Relaxed structures: GaAs0.875P0.125/Al0.5625Ga0.4375As on GaAs(001)

Each layer is strained to the substrate's lattice, and an alloy is one quasirandom cell.

A superlattice of the two layers (Al13As45Ga35P3), relaxed in r2SCAN:
96
Lattice="7.9917 0 0 0 7.9917 0 0 0 33.7967" pbc="T T T"
Ga 4.002 0.001 0.677
Ga 7.987 0.003 0.676
Ga 4.046 3.995 0.716
Ga 7.943 3.995 0.714
As 1.997 0.002 2.081
As 5.996 0.001 2.089
As 1.996 3.994 2.079
P 5.996 3.995 2.087
Ga 1.994 2.001 3.492
Ga 5.998 2.044 3.459
Ga 5.995 5.948 3.453
Ga 1.997 5.992 3.484
As 4.003 2.005 4.88
As 7.985 2.006 4.901
As 4.003 5.987 4.876
As 7.985 5.986 4.882
Ga 4.002 0 6.283
Ga 0.001 4.007 6.313
Ga 3.996 3.997 6.293
Ga 7.985 7.981 6.3
As 2.008 4.006 7.711
As 5.984 4.006 7.711
As 2.007 7.982 7.709
As 5.985 7.982 7.709
Ga 2.001 2.004 9.108
Ga 5.99 1.997 9.099
Ga 2.046 5.988 9.148
Ga 5.947 5.994 9.139
As 4.002 2.005 10.513
As 7.984 2.005 10.511
P 4.004 5.985 10.512
As 7.985 5.988 10.509
Ga 4.039 4.041 11.899
Ga 7.946 4 11.933
Ga 3.998 7.944 11.861
Ga 7.989 7.989 11.904
As 2.005 4.005 13.284
P 5.984 4.006 13.283
As 2.009 7.981 13.289
As 5.982 7.982 13.29
Ga 5.98 2.047 14.644
Ga 2.009 2.002 14.683
Ga 5.992 5.945 14.664
Ga 1.998 5.988 14.705
As 4.006 2.004 16.096
As 7.98 2.005 16.073
As 4.007 5.987 16.1
As 7.979 5.986 16.098
Al 4.007 -0.001 17.506
Al 7.98 0.004 17.492
Al 0 3.991 17.502
Ga 3.997 3.996 17.514
As 1.995 0.005 18.902
As 5.997 0.002 18.924
As 1.993 3.991 18.92
As 5.998 3.992 18.923
Al 1.999 1.997 20.334
Ga 5.993 2.001 20.346
Ga 1.997 5.993 20.327
Ga 5.994 5.989 20.338
As 3.993 5.998 21.75
As 0.004 1.995 21.754
As 3.992 1.994 21.754
As 0.002 5.997 21.752
Al -0.001 0 23.171
Ga 0 3.998 23.165
Ga 3.996 3.998 23.164
Al 3.997 7.991 23.17
As 1.999 0 24.583
As 5.993 0.001 24.583
As 1.998 3.995 24.585
As 5.993 3.993 24.585
Al 1.998 1.998 25.998
Al 5.994 1.995 26.005
Al 1.997 5.994 25.995
Ga 5.993 5.992 25.999
As 0.003 1.996 27.417
As 3.994 1.993 27.417
As 0.003 5.996 27.417
As 3.992 5.998 27.416
Al 0 3.997 28.825
Ga 3.998 3.998 28.83
Al 0.004 7.991 28.838
Al 3.993 7.99 28.842
As 5.995 0.002 30.243
As 1.996 3.995 30.244
As 5.997 3.994 30.241
As 1.998 0.001 30.265
Al 2.001 2.009 31.673
Ga 5.992 1.999 31.664
Ga 1.998 5.981 31.675
Ga 5.995 5.993 31.655
As 4.003 2.009 33.08
As 7.986 2.011 33.076
As 4.007 5.984 33.08
As 7.981 5.984 33.079
